Relaxed point defects in Ge2In2O7 (Fd-3m)

Each is one defect in a periodic cell, named by the atoms that it adds and removes. Nearby atoms may have rearranged, and its site needn't be the most stable one. Unless it was free, the lattice is the bulk crystal's, which may come from another functional.

One O vacancy (Ge16In16O55, charge +2), loosely relaxed in r2SCAN:
87
Lattice="0 9.7381 0 -9.7381 0 0 0 0 9.7381" pbc="T T T"
Ge -0.018 -0.001 0.004
In -2.443 2.426 0.007
Ge -4.867 4.845 0.016
O -6.069 3.482 0.845
O -1.218 8.508 0.771
O -3.719 1.216 1.215
O -0.805 1.216 1.216
O -8.501 3.166 1.213
O -8.533 6.083 1.216
O -5.679 6.083 1.218
O -1.667 6.085 1.215
O -3.667 8.056 1.174
O -8.503 9.003 1.222
O -3.666 4.115 1.258
O -6.07 8.686 1.589
O -1.218 3.66 1.66
In -2.444 0.007 2.425
Ge -0.017 2.432 2.429
Ge -2.423 4.894 2.445
Ge -4.867 7.325 2.417
In -0.048 7.269 2.434
In -4.719 2.533 2.534
In -7.321 4.883 2.473
Ge -7.371 9.614 2.557
O -8.492 1.223 3.158
O -3.655 6.111 3.205
O -6.065 0.842 3.483
O -8.974 3.643 3.638
O -1.203 5.654 3.648
O -6.104 6.598 3.616
O -1.226 8.529 3.641
O -4.103 8.569 3.601
O -1.212 1.66 3.661
O -6.07 3.689 3.688
O -3.17 3.686 3.686
O -8.141 8.482 3.701
O -3.662 1.258 4.114
O -8.496 6.067 4.109
Ge -4.865 0.017 4.845
Ge -2.421 2.447 4.893
In -7.32 2.474 4.881
Ge -9.73 4.874 4.869
In -4.849 4.889 4.888
Ge -7.297 7.284 4.89
In -2.426 7.308 4.863
In -0.046 9.734 4.901
O -6.101 8.556 5.574
O -1.201 3.651 5.651
O -8.531 1.216 6.085
O -5.676 1.218 6.083
O -1.665 1.217 6.084
O -3.652 3.207 6.11
O -8.494 4.111 6.058
O -6.47 6.086 6.087
O -3.624 6.087 6.085
O -0.76 6.086 6.083
O -8.494 8.06 6.112
O -3.654 8.967 6.06
O -1.203 8.52 6.517
O -6.102 3.616 6.596
Ge -4.865 2.417 7.324
In -0.05 2.437 7.265
Ge -7.298 4.885 7.282
In -2.429 4.865 7.307
Ge -9.732 7.297 7.3
In -4.848 7.286 7.281
In -7.321 9.698 7.291
Ge -2.42 9.725 7.276
O -3.661 1.176 8.056
O -8.499 6.102 8.061
O -1.207 0.773 8.506
O -1.228 3.642 8.527
O -8.143 3.684 8.47
O -1.208 6.515 8.518
O -8.974 8.524 8.533
O -6.071 8.481 8.483
O -3.17 8.486 8.484
O -4.102 3.602 8.569
O -6.108 5.569 8.559
O -6.064 1.592 8.684
O -8.485 1.203 9.019
O -3.659 6.062 8.964
Ge -7.37 2.555 9.614
In -4.72 9.637 9.634
In -0.047 4.899 9.734
In -7.322 7.287 9.699
Ge -2.424 7.276 9.723

One Ge vacancy (Ge15In16O56, charge -4), relaxed in r2SCAN:
87
Lattice="0 9.7381 0 -9.7381 0 0 0 0 9.7381" pbc="T T T"
In -4.866 0.001 0
In -2.289 2.292 0
Ge -4.868 4.869 0
In 0 4.871 0
Ge -2.41 7.326 0.031
In -7.447 7.449 0.001
O -6.092 3.647 0.769
O -1.282 8.451 0.894
O -6.546 1.22 1.221
O -3.678 1.205 1.205
O -8.518 3.191 1.218
O -3.67 4.083 1.237
O -1.697 6.018 1.177
O -8.532 6.058 1.205
O -5.654 6.069 1.237
O -3.717 8.042 1.178
O -0.887 1.285 1.282
O -8.452 8.849 1.285
O -1.178 3.718 1.697
O -6.019 8.56 1.697
In -2.286 0.002 2.289
In -9.734 7.448 2.293
In -4.877 2.416 2.417
Ge -0.029 2.412 2.411
In -7.32 4.859 2.416
Ge -2.431 4.869 2.432
Ge -4.868 7.307 2.432
Ge -7.325 9.709 2.413
O -8.519 1.219 3.19
O -3.659 6.078 3.206
O -6.093 0.769 3.647
O -8.968 3.646 3.645
O -6.088 3.649 3.648
O -1.18 1.696 3.715
O -3.206 3.661 3.661
O -1.236 5.656 3.67
O -6.077 6.531 3.66
O -4.082 8.501 3.671
O -1.204 8.534 3.682
O -8.041 8.559 3.718
O -3.671 1.238 4.083
O -8.501 6.069 4.082
Ge -4.869 0 4.87
In 0 0.001 4.87
In -7.321 2.416 4.859
Ge -2.431 2.432 4.869
In -4.868 4.869 4.869
Ge 0.001 4.869 4.869
Ge -7.305 7.306 4.869
In -2.416 7.322 4.879
O -1.235 3.669 5.655
O -6.068 8.501 5.656
O -1.695 1.177 6.017
O -8.559 8.042 6.02
O -8.532 1.205 6.058
O -5.654 1.237 6.069
O -3.658 3.207 6.079
O -8.499 4.083 6.066
O -6.53 6.078 6.078
O -3.648 6.089 6.089
O -0.768 6.092 6.092
O -3.645 8.968 6.094
O -6.076 3.66 6.531
O -1.218 8.519 6.55
Ge -2.41 0.031 7.326
Ge -4.867 2.432 7.306
Ge -7.305 4.869 7.305
In -2.415 4.879 7.321
Ge -9.707 7.325 7.327
In -4.857 7.321 7.322
In -7.446 9.736 7.448
In -9.734 2.292 7.451
O -3.717 1.178 8.041
O -8.559 6.018 8.041
O -1.283 0.894 8.452
O -4.08 3.67 8.502
O -1.203 3.682 8.533
O -6.067 5.654 8.501
O -1.218 6.548 8.519
O -8.846 8.452 8.454
O -6.055 8.533 8.534
O -3.187 8.52 8.521
O -6.017 1.697 8.561
O -8.041 3.715 8.557
O -8.45 1.283 8.849
O -3.645 6.094 8.968
Ge -7.324 2.412 9.709

One Ge vacancy (Ge15In16O56, charge -3, atomic moments summing to 0.9 μB), loosely relaxed in r2SCAN:
87
Lattice="0 9.7381 0 -9.7381 0 0 0 0 9.7381" pbc="T T T"
In -4.866 0 0
Ge -4.868 4.869 0
In 0 4.87 0
Ge -2.406 7.331 0.023
In -7.408 7.412 0.002
O -6.093 3.645 0.768
O -1.274 8.461 0.897
O -6.545 1.215 1.215
O -3.683 1.209 1.209
O -8.523 3.191 1.213
O -3.663 4.083 1.229
O -1.689 6.032 1.189
O -8.528 6.053 1.209
O -5.655 6.076 1.228
O -3.703 8.049 1.191
O -0.901 1.283 1.276
O -8.455 8.838 1.276
O -1.19 3.705 1.69
O -6.031 8.549 1.69
In 0.001 7.416 2.322
In -2.32 9.736 2.319
In -4.881 2.415 2.416
Ge -0.019 2.41 2.408
In -7.321 4.856 2.415
Ge -2.434 4.869 2.435
Ge -4.868 7.304 2.435
Ge -7.328 9.718 2.408
O -8.525 1.213 3.188
O -3.657 6.08 3.209
O -6.094 0.769 3.647
O -8.968 3.645 3.645
O -6.088 3.649 3.649
O -1.192 1.688 3.701
O -3.209 3.658 3.658
O -1.228 5.655 3.663
O -6.08 6.529 3.657
O -8.05 8.547 3.704
O -4.082 8.509 3.664
O -1.207 8.53 3.685
O -3.663 1.229 4.084
O -8.509 6.076 4.083
Ge -4.868 0 4.87
In 0 0.001 4.87
In -7.321 2.416 4.856
Ge -2.434 2.435 4.869
In -4.868 4.869 4.869
Ge 0.001 4.869 4.869
Ge -7.302 7.304 4.869
In -2.415 7.323 4.882
O -1.227 3.662 5.654
O -6.074 8.509 5.656
O -1.687 1.189 6.032
O -8.546 8.05 6.035
O -8.529 1.209 6.055
O -5.655 1.228 6.076
O -3.656 3.21 6.081
O -8.508 4.083 6.074
O -6.528 6.081 6.081
O -3.648 6.089 6.089
O -0.768 6.094 6.093
O -3.643 8.969 6.094
O -6.078 3.658 6.528
O -1.211 8.525 6.551
Ge -2.408 0.022 7.33
Ge -4.868 2.435 7.303
Ge -7.302 4.868 7.303
In -2.414 4.882 7.321
Ge -9.716 7.328 7.33
In -4.854 7.322 7.323
In -7.412 0.002 7.418
In -9.731 2.323 7.422
O -3.704 1.19 8.048
O -8.548 6.031 8.049
O -1.281 0.904 8.461
O -6.031 1.69 8.549
O -8.048 3.702 8.546
O -4.081 3.663 8.51
O -1.207 3.687 8.529
O -6.074 5.655 8.509
O -1.213 6.548 8.525
O -8.833 8.455 8.462
O -6.05 8.53 8.53
O -3.188 8.525 8.526
O -8.459 1.274 8.844
O -3.644 6.094 8.97
In -2.326 2.329 9.737
Ge -7.329 2.407 9.716

One In vacancy (Ge16In15O56, charge -3), loosely relaxed in r2SCAN:
87
Lattice="0 9.7381 0 -9.7381 0 0 0 0 9.7381" pbc="T T T"
Ge -7.3 2.437 0.013
In -2.452 2.449 0
In -0.002 4.868 -0.001
In -7.289 7.286 0
Ge 0 9.737 0
O -6.081 3.658 0.755
O -1.216 8.522 0.776
O -6.546 1.224 1.226
O -3.667 1.243 1.246
O -0.776 1.215 1.214
O -8.515 3.191 1.224
O -3.637 4.111 1.197
O -8.493 6.071 1.247
O -5.627 6.101 1.195
O -1.624 6.079 1.194
O -3.658 8.112 1.194
O -8.523 8.962 1.215
O -1.195 3.656 1.623
O -6.081 8.544 1.622
Ge -7.3 0.011 2.439
Ge -9.727 2.438 2.439
Ge -2.442 4.866 2.44
Ge -4.871 7.295 2.438
In -4.815 2.521 2.52
In -7.217 4.921 2.521
In -0.003 7.285 2.452
In -2.451 9.735 2.451
O -3.561 6.176 3.087
O -8.515 1.223 3.191
O -6.11 3.626 3.628
O -3.092 3.552 3.555
O -1.203 5.622 3.637
O -6.186 6.646 3.553
O -4.116 8.535 3.636
O -6.081 0.753 3.66
O -1.195 1.62 3.657
O -8.984 3.657 3.659
O -8.117 8.543 3.658
O -1.249 8.488 3.668
O -3.638 1.194 4.113
O -8.543 6.101 4.112
In -2.528 7.212 4.81
Ge -2.443 2.436 4.868
In -7.215 2.518 4.924
Ge -0.003 4.867 4.869
Ge -7.301 7.295 4.867
Ge -4.87 9.733 4.87
In -0.002 9.735 4.87
O -1.203 3.634 5.624
O -6.102 8.533 5.624
O -8.492 1.243 6.072
O -5.626 1.193 6.103
O -1.625 1.192 6.08
O -8.543 4.11 6.102
O -3.632 6.104 6.107
O -0.759 6.077 6.081
O -8.545 8.112 6.081
O -3.659 8.977 6.081
O -3.561 3.086 6.179
O -6.652 6.174 6.176
O -1.223 8.514 6.547
O -6.185 3.551 6.65
In -2.524 4.808 7.211
In -4.932 7.207 7.211
Ge -4.871 2.437 7.298
In -0.001 2.448 7.286
Ge -7.301 4.865 7.297
Ge -0.013 7.297 7.299
In -7.288 9.735 7.288
Ge -2.439 9.724 7.299
O -3.658 1.192 8.114
O -8.544 6.079 8.114
O -1.214 0.774 8.522
O -6.081 1.62 8.546
O -4.115 3.635 8.538
O -8.117 3.655 8.545
O -1.248 3.664 8.49
O -6.101 5.621 8.535
O -1.223 6.545 8.517
O -8.963 8.521 8.523
O -6.072 8.487 8.49
O -3.191 8.515 8.518
O -8.522 1.213 8.964
O -3.658 6.079 8.98
Ge -4.869 4.868 9.736
Ge -2.439 7.298 9.726
In -4.867 9.733 9.735

One In vacancy (Ge16In15O56, charge -2, atomic moments summing to 0.9 μB), relaxed in r2SCAN:
87
Lattice="0 9.7381 0 -9.7381 0 0 0 0 9.7381" pbc="T T T"
Ge -7.302 2.435 0.013
In -2.447 2.444 0
In -0.002 4.868 -0.001
In -7.294 7.29 0
Ge -0.001 9.736 0
O -6.082 3.656 0.75
O -1.216 8.52 0.776
O -6.543 1.22 1.22
O -3.667 1.24 1.243
O -0.775 1.214 1.215
O -8.519 3.194 1.218
O -3.639 4.105 1.202
O -8.497 6.07 1.243
O -5.632 6.099 1.201
O -1.633 6.082 1.2
O -3.654 8.104 1.2
O -8.523 8.962 1.216
O -1.2 3.652 1.629
O -6.084 8.538 1.628
Ge -7.3 0.011 2.434
Ge -9.727 2.437 2.434
Ge -2.432 4.864 2.429
Ge -4.873 7.306 2.428
In -0.002 7.29 2.445
In -2.447 9.735 2.445
In -4.831 2.508 2.509
In -7.229 4.906 2.509
O -3.579 6.158 3.093
O -8.519 1.218 3.191
O -6.111 3.626 3.628
O -3.098 3.57 3.573
O -1.209 5.626 3.639
O -6.168 6.64 3.572
O -4.111 8.529 3.638
O -6.084 0.749 3.658
O -1.199 1.629 3.654
O -8.988 3.654 3.657
O -8.108 8.539 3.654
O -1.246 8.491 3.669
O -3.638 1.199 4.107
O -8.538 6.1 4.107
In -2.516 7.222 4.827
Ge -2.433 2.428 4.868
In -7.228 2.509 4.909
Ge -0.002 4.867 4.869
Ge -7.309 7.304 4.868
Ge -4.87 9.734 4.87
In -0.002 9.735 4.87
O -1.206 3.635 5.63
O -6.102 8.53 5.63
O -8.496 1.241 6.07
O -5.63 1.2 6.101
O -1.633 1.195 6.083
O -8.536 4.106 6.1
O -3.631 6.105 6.108
O -0.753 6.08 6.082
O -8.541 8.103 6.084
O -3.657 8.983 6.081
O -3.577 3.092 6.162
O -6.645 6.159 6.16
O -1.22 8.517 6.548
O -6.166 3.57 6.643
In -2.514 4.826 7.226
In -4.913 7.22 7.225
In -7.294 -0.001 7.293
Ge -4.868 2.427 7.308
In -0.001 2.443 7.292
Ge -7.31 4.868 7.308
Ge -0.013 7.297 7.305
Ge -2.439 9.723 7.304
O -3.655 1.197 8.108
O -8.539 6.081 8.108
O -1.216 0.773 8.522
O -6.085 1.629 8.539
O -4.109 3.636 8.532
O -8.108 3.652 8.538
O -1.245 3.664 8.493
O -6.1 5.628 8.531
O -1.22 6.541 8.521
O -8.963 8.52 8.523
O -6.072 8.491 8.493
O -3.195 8.518 8.522
O -8.522 1.214 8.964
O -3.657 6.079 8.985
Ge -4.87 4.867 9.736
Ge -2.437 7.299 9.725
In -4.868 9.734 9.736

One interstitial O atom (Ge16In16O57, charge -2), loosely relaxed in r2SCAN:
89
Lattice="0 9.7381 0 -9.7381 0 0 0 0 9.7381" pbc="T T T"
Ge -0.05 0.021 0.018
Ge -4.849 4.816 0.02
In -7.354 7.254 0.019
In -2.519 2.344 0.113
In -0.012 4.854 0.053
O -6.004 3.518 0.764
O -1.349 8.603 0.759
O -3.963 0.922 0.913
O -6.678 1.069 1.067
O -3.791 7.942 1.078
O -5.697 5.996 1.241
O -8.612 8.905 1.24
O -0.607 1.261 1.254
O -8.434 3.213 1.256
O -3.608 4.251 1.259
O -8.533 6.073 1.268
O -1.657 6.175 1.257
O -6.198 8.409 1.637
O -0.968 3.902 1.794
O -2.662 2.185 2.2
In -2.533 0.098 2.334
In -4.748 2.35 2.353
In -7.272 4.827 2.438
Ge -4.886 7.28 2.402
In -0.039 7.333 2.44
Ge -7.329 9.722 2.4
Ge -9.703 2.486 2.487
Ge -2.382 4.906 2.486
O -8.433 1.258 3.209
O -3.612 6.173 3.212
O -6.005 0.762 3.517
O -4.109 8.602 3.522
O -5.983 3.612 3.612
O -1.26 8.623 3.608
O -8.849 3.708 3.703
O -1.165 5.756 3.705
O -6.056 6.523 3.679
O -8.084 8.553 3.679
O -0.959 1.799 3.91
O -3.077 3.9 3.899
O -8.484 6.126 4.142
O -3.612 1.261 4.256
Ge -4.85 0.022 4.818
In -7.275 2.439 4.826
In -2.428 7.335 4.83
In -0.014 0.053 4.854
Ge -2.382 2.486 4.904
Ge -9.691 4.916 4.915
In -4.816 4.856 4.858
Ge -7.283 7.326 4.876
O -6.064 8.545 5.585
O -1.167 3.708 5.757
O -5.702 1.242 5.996
O -3.629 8.908 5.996
O -8.535 1.27 6.072
O -8.484 4.142 6.123
O -6.501 6.12 6.119
O -3.6 6.074 6.075
O -0.727 6.126 6.122
O -8.49 8.109 6.117
O -1.659 1.259 6.174
O -3.613 3.214 6.17
O -6.055 3.681 6.523
O -1.191 8.553 6.523
In -7.354 0.023 7.252
Ge -4.886 2.404 7.277
In -0.043 2.44 7.333
In -2.43 4.828 7.336
Ge -7.282 4.876 7.325
Ge -9.732 7.325 7.324
In -4.849 7.254 7.253
Ge -2.469 9.722 7.279
O -3.798 1.074 7.933
O -8.489 6.119 8.105
O -6.198 1.641 8.408
O -6.219 8.39 8.387
O -3.235 8.41 8.41
O -6.064 5.585 8.544
O -9.023 8.543 8.543
O -1.351 0.761 8.602
O -4.106 3.521 8.602
O -1.258 3.611 8.623
O -8.084 3.68 8.552
O -1.192 6.523 8.551
O -8.61 1.241 8.902
O -3.629 5.998 8.91
In -5.06 9.561 9.551
Ge -7.329 2.402 9.721
Ge -2.468 7.28 9.721

One interstitial O atom (Ge16In16O57, charge -1, atomic moments summing to 0.9 μB), loosely relaxed in r2SCAN:
89
Lattice="0 9.7381 0 -9.7381 0 0 0 0 9.7381" pbc="T T T"
Ge -0.03 0.019 0.015
In -2.497 2.367 0.014
Ge -4.85 4.832 0.02
In -7.344 7.264 0.009
In -0.011 4.857 0.05
O -6.021 3.55 0.766
O -1.317 8.587 0.76
O -3.905 0.994 0.973
O -6.631 1.112 1.11
O -3.748 7.992 1.121
O -0.636 1.252 1.24
O -8.449 3.219 1.248
O -5.679 6.021 1.239
O -1.654 6.157 1.249
O -8.586 8.919 1.236
O -3.619 4.21 1.25
O -8.53 6.076 1.257
O -6.165 8.441 1.634
O -1.047 3.822 1.762
O -2.71 2.115 2.145
In -4.843 2.373 2.377
In -7.28 4.852 2.449
Ge -4.886 7.286 2.413
Ge -7.322 9.723 2.41
In -2.515 9.731 2.352
Ge -9.69 2.472 2.469
Ge -2.397 4.915 2.472
In -0.015 7.325 2.451
O -8.452 1.248 3.216
O -3.62 6.157 3.214
O -6.022 0.765 3.549
O -6.017 3.631 3.631
O -4.108 8.586 3.553
O -1.242 8.59 3.626
O -8.881 3.694 3.692
O -1.177 5.722 3.693
O -6.063 6.53 3.675
O -8.078 8.545 3.673
O -1.047 1.771 3.822
O -3.113 3.821 3.82
O -8.493 6.116 4.13
O -3.627 1.253 4.225
Ge -4.853 0.02 4.837
In -0.016 0.053 4.852
In -7.283 2.45 4.851
Ge -2.399 2.472 4.916
Ge -9.703 4.903 4.903
In -4.821 4.859 4.859
Ge -7.288 7.322 4.878
In -2.418 7.326 4.854
O -6.069 8.542 5.599
O -1.178 3.695 5.724
O -5.688 1.239 6.022
O -3.634 8.924 6.021
O -8.533 1.258 6.073
O -8.492 4.13 6.115
O -6.507 6.114 6.113
O -3.612 6.077 6.078
O -0.739 6.116 6.114
O -8.497 8.102 6.11
O -1.653 1.249 6.154
O -3.62 3.219 6.157
O -6.062 3.677 6.53
O -1.197 8.545 6.529
In -7.346 0.011 7.261
Ge -4.885 2.414 7.286
In -0.018 2.451 7.324
Ge -7.286 4.879 7.321
In -2.42 4.852 7.327
Ge -9.729 7.321 7.319
In -4.86 7.264 7.264
Ge -2.459 9.723 7.285
O -3.754 1.116 7.98
O -8.496 6.113 8.1
O -6.165 1.638 8.441
O -6.187 8.423 8.421
O -3.237 8.442 8.443
O -8.077 3.676 8.546
O -6.067 5.6 8.543
O -1.196 6.53 8.543
O -9.008 8.54 8.539
O -1.319 0.763 8.585
O -4.104 3.553 8.585
O -1.238 3.631 8.589
O -8.584 1.238 8.916
O -3.632 6.022 8.928
In -5.016 9.605 9.594
Ge -7.321 2.412 9.722
Ge -2.457 7.286 9.721

One interstitial Ge atom (Ge17In16O56, charge +4), loosely relaxed in r2SCAN:
89
Lattice="0 9.7381 0 -9.7381 0 0 0 0 9.7381" pbc="T T T"
Ge -0.066 9.72 0.089
O -6.168 3.615 0.655
O -1.196 8.33 0.818
O -6.49 1.153 1.015
O -8.571 3.256 1.128
O -1.689 5.858 1.08
O -3.711 3.991 1.177
O -5.696 5.995 1.212
O -8.541 6.117 1.184
O -3.706 7.853 1.157
O -8.508 9.022 1.245
O -3.456 1.235 1.424
O -6.059 8.46 1.605
O -0.759 1.003 1.717
O -1.349 3.352 1.783
In -5.142 2.476 2.2
In -2.531 9.102 2.319
Ge -7.182 0 2.393
Ge -2.477 4.853 2.393
In -7.315 4.951 2.431
Ge -4.93 7.167 2.427
Ge -9.433 2.467 2.494
In -9.605 7.35 2.493
Ge -2.231 1.974 2.656
O -8.164 1.389 3.209
O -3.772 5.877 3.187
O -5.725 0.716 3.383
O -3.084 3.366 3.541
O -6.068 3.699 3.608
O -8.887 3.821 3.596
O -1.263 5.628 3.588
O -6.155 6.549 3.642
O -4.045 8.353 3.662
O -1.137 8.492 3.73
O -8.01 8.658 3.673
O -0.906 1.879 3.968
O -3.159 1.019 4.127
O -8.57 6.235 4.101
Ge -0.02 4.983 4.839
Ge -4.776 9.73 4.802
In -7.277 2.564 4.924
In -4.981 4.952 4.898
Ge -7.299 7.398 4.869
In -9.68 9.731 4.924
In -2.379 7.355 4.995
Ge -2.372 2.474 5.187
O -6.053 8.602 5.59
O -1.258 3.822 5.72
O -5.562 1.338 5.841
O -8.55 4.2 6.043
O -0.765 6.239 6.02
O -8.523 1.298 6.077
O -3.721 3.272 6.069
O -3.681 6.122 6.066
O -6.554 6.173 6.075
O -8.501 8.168 6.103
O -3.62 9.022 6.095
O -1.655 1.392 6.453
O -6.133 3.729 6.481
O -1.191 8.66 6.596
Ge -4.991 2.436 7.224
In -9.677 2.574 7.314
In -2.439 4.948 7.29
Ge -7.334 4.955 7.269
In -4.913 7.331 7.264
Ge 0 7.392 7.3
In -7.361 9.737 7.263
Ge -2.475 9.735 7.426
O -8.537 6.165 8.045
O -3.853 1.148 8.121
O -6.33 1.672 8.278
O -1.232 6.54 8.439
O -4.229 3.598 8.47
O -8.129 3.724 8.464
O -1.264 3.69 8.536
O -6.118 5.674 8.495
O -3.266 8.449 8.541
O -6.139 8.527 8.47
O -9.018 8.589 8.553
O -1.496 0.699 8.896
O -3.662 5.984 8.908
O -8.765 1.323 9.026
In -2.663 2.472 9.477
Ge -7.394 2.434 9.613
In -9.711 4.947 9.621
Ge -4.935 4.848 9.68
Ge -2.444 7.156 9.67
In -7.341 7.325 9.692
In -4.892 9.645 9.714

One interstitial Ge atom (Ge17In16O56, charge +2), loosely relaxed in r2SCAN:
89
Lattice="0 9.7381 0 -9.7381 0 0 0 0 9.7381" pbc="T T T"
Ge -9.674 0.063 0.013
In -4.833 0.075 0.01
In -9.662 4.905 0.01
Ge -2.359 7.379 0.032
O -5.934 3.804 0.275
O -1.149 8.588 0.791
O -3.559 4.281 0.942
O -5.456 6.177 0.943
O -3.622 1.282 1.246
O -0.718 1.265 1.219
O -8.455 6.115 1.245
O -8.471 9.019 1.219
O -6.475 1.361 1.328
O -8.376 3.261 1.328
O -1.622 6.166 1.288
O -3.57 8.114 1.288
O -1.137 3.697 1.618
O -6.04 8.6 1.618
Ge -5.136 4.599 1.92
Ge -7.305 0.023 2.448
In -2.348 0.029 2.393
Ge -9.714 2.431 2.448
Ge -2.355 4.85 2.404
In -9.708 7.389 2.393
Ge -4.887 7.381 2.404
In -4.924 2.111 2.77
In -7.626 4.814 2.769
O -3.942 5.795 2.978
O -8.478 1.259 3.261
O -3.164 3.476 3.428
O -6.262 6.573 3.428
O -6.077 0.577 3.73
O -1.196 1.63 3.656
O -9.16 3.66 3.729
O -8.107 8.541 3.656
O -1.217 8.52 3.66
O -1.445 5.655 3.775
O -4.082 8.291 3.775
O -6.262 3.476 3.895
O -3.602 1.003 4.096
O -8.734 6.136 4.096
Ge -2.466 2.386 4.82
Ge -7.351 7.271 4.82
Ge -0.164 4.874 4.927
In -2.395 7.342 4.945
Ge -4.863 9.573 4.928
In -0.01 9.727 4.882
In -4.991 4.747 5.023
In -7.399 2.339 5.064
O -1.43 3.713 5.669
O -6.024 8.307 5.67
O -3.915 3.008 5.787
O -6.73 5.822 5.787
O -3.683 6.055 6.012
O -1.672 1.255 6.097
O -8.483 8.065 6.096
O -5.69 1.035 6.151
O -8.595 1.142 6.2
O -8.702 4.047 6.151
O -0.786 6.134 6.153
O -3.603 8.951 6.153
O -1.176 8.561 6.569
O -6.211 3.526 6.652
Ge -4.883 2.349 7.245
Ge -7.389 4.854 7.245
Ge -2.378 0.051 7.34
In -2.31 4.991 7.28
Ge -9.687 7.359 7.34
In -4.745 7.428 7.281
In -0.038 2.442 7.37
In -7.296 9.7 7.37
O -3.602 1.273 8.076
O -8.465 6.135 8.076
O -3.94 3.732 8.172
O -6.006 5.798 8.172
O -1.16 0.829 8.538
O -8.908 8.576 8.538
O -6.031 1.628 8.568
O -8.11 3.705 8.568
O -1.2 3.715 8.559
O -1.111 6.605 8.603
O -6.022 8.538 8.559
O -3.132 8.627 8.603
O -3.527 6.21 8.781
O -8.464 1.273 9.028
Ge -4.777 4.961 9.181
Ge -7.243 2.494 9.736
In -2.405 2.454 9.729
In -7.282 7.332 9.728

One interstitial Ge atom (Ge17In16O56, charge +3, atomic moments summing to 0.9 μB), loosely relaxed in r2SCAN:
89
Lattice="0 9.7381 0 -9.7381 0 0 0 0 9.7381" pbc="T T T"
Ge -9.673 0.064 0.004
Ge -7.248 2.49 0.016
Ge -2.37 7.367 0.049
O -5.936 3.801 0.445
O -1.151 8.585 0.79
O -3.574 4.26 0.986
O -5.477 6.162 0.987
O -3.59 1.244 1.215
O -0.708 1.264 1.216
O -8.493 6.147 1.214
O -8.473 9.029 1.216
O -6.463 1.352 1.326
O -8.385 3.274 1.326
O -1.641 6.166 1.316
O -3.571 8.095 1.317
O -1.126 3.697 1.616
O -6.039 8.611 1.616
Ge -5.1 4.636 1.988
Ge -7.302 0.028 2.444
In -2.316 0.013 2.386
Ge -9.709 2.434 2.444
Ge -2.338 4.827 2.416
In -9.724 7.421 2.386
Ge -4.909 7.398 2.416
In -4.853 2.022 2.725
In -7.715 4.885 2.725
O -3.986 5.751 3.029
O -8.452 1.285 3.246
O -3.178 3.431 3.399
O -6.306 6.559 3.399
O -6.074 0.607 3.74
O -1.178 1.633 3.654
O -6.155 3.583 3.675
O -9.13 3.663 3.74
O -1.216 8.521 3.682
O -8.104 8.558 3.654
O -1.477 5.632 3.802
O -4.106 8.26 3.802
O -3.579 0.968 4.101
O -8.769 6.159 4.101
Ge -2.456 2.37 4.821
Ge -7.367 7.281 4.821
In -7.357 2.38 4.943
Ge -0.174 4.874 4.944
Ge -4.863 9.563 4.944
In -0.003 9.733 4.901
In -2.388 7.349 4.979
In -4.981 4.757 5.067
O -1.428 3.699 5.671
O -6.039 8.309 5.672
O -3.902 3.013 5.785
O -6.725 5.835 5.786
O -3.679 6.058 6.042
O -8.551 1.186 6.147
O -1.663 1.237 6.091
O -8.501 8.074 6.091
O -5.68 1.035 6.152
O -8.703 4.057 6.152
O -0.8 6.125 6.169
O -3.612 8.937 6.169
O -6.221 3.516 6.553
O -1.187 8.55 6.583
Ge -4.884 2.348 7.233
Ge -7.39 4.854 7.233
Ge -2.382 0.041 7.344
In -0.02 2.433 7.342
In -2.321 4.98 7.297
Ge -9.696 7.355 7.344
In -4.757 7.416 7.297
In -7.304 9.718 7.342
O -3.599 1.274 8.064
O -8.464 6.138 8.064
O -3.984 3.727 8.195
O -6.011 5.754 8.196
O -1.157 0.825 8.532
O -1.192 3.698 8.545
O -6.04 8.545 8.545
O -8.912 8.58 8.531
O -6.018 1.68 8.577
O -8.058 3.719 8.578
O -1.116 6.594 8.619
O -3.143 8.621 8.62
O -3.543 6.195 8.817
O -8.459 1.278 9.016
Ge -4.788 4.949 9.236
In -4.827 0.071 9.715
In -2.375 2.422 9.711
In -9.666 4.911 9.715
In -7.315 7.362 9.711
